Computed properties of CaSiBr6 (R-3)

CaSiBr6 was built from CaSiF6 (R-3; itself a constructed crystal) by replacing F by Br.

We optimised the atoms and lattice with plane-wave HSE06 in VASP, keeping the symmetry. We then ran TPSS (Quantum ESPRESSO) on the result. For comparison we relaxed it with r2SCAN (VASP) and the machine-learned potential PET-MAD-S 1.6.

Computing times, on virtual CPUs of a shared Intel Xeon server
Method | k-points | One run
HSE06 (VASP) | 3×3×3 | not given
r2SCAN (VASP) | 4×4×4 | not given
TPSS (Quantum ESPRESSO) | 4×4×4 | 6.7 min on 4 CPUs
M08-SO (VASP) | 3×3×3 | not given
PET-MAD-S 1.6 | n/a | under 1 s on 1 CPU
One run is the wall time to compute the 8-atom cell from scratch, at fixed geometry with those k-points, plus any analysis of its bands, orbitals and charges, which differs between methods. Semilocal runs correct the energies, forces and stresses of HSE06 (VASP) for a coarse k-mesh, and a single run's time leaves them out.

The formation energy's elemental references include the Br2 molecule. The HSE06 k-mesh is coarse, which can put its gap about 0.05 eV off.

{"space_group": "R-3 (No. 148, hexagonal axes)", "abc_angstrom": [6.678, 6.678, 18.22], "angles": [90, 90, 120], "sites": [["Br", "18f", 0.0478, 0.3624, 0.2421], ["Si", "3b", 0, 0, 0.5], ["Ca", "3a", 0, 0, 0]]}

Ca has 6 Br at 2.96 Å; Si has 6 Br at 2.40 Å.

At 0 K, PET-MAD-S 1.6 finds no imaginary vibration in a supercell of 64 atoms.

Property | Method and value
Band gap (eV) | HSE06 gives 3.29, r2SCAN gives 2.45, TPSS gives 2.35
Formation energy (eV/atom) | HSE06 gives −1.196, r2SCAN gives −1.327, PET-MAD-S 1.6 gives −1.335
Volume per atom (Å³) | HSE06 gives 29.32, r2SCAN gives 28.85, PET-MAD-S 1.6 gives 28.73
Bulk modulus (GPa) | PET-MAD-S 1.6 gives 25
Harmonic-mean electron mass (m_e) | r2SCAN gives 2.250

In HSE06 the gap is nearly direct; the conduction edge is mainly Br p and Si s. M08-SO typically makes a semiconductor's gap 1.7 eV too wide. The hybrid M08-SO in the program VASP disagrees on the band gap, giving 5.58 eV.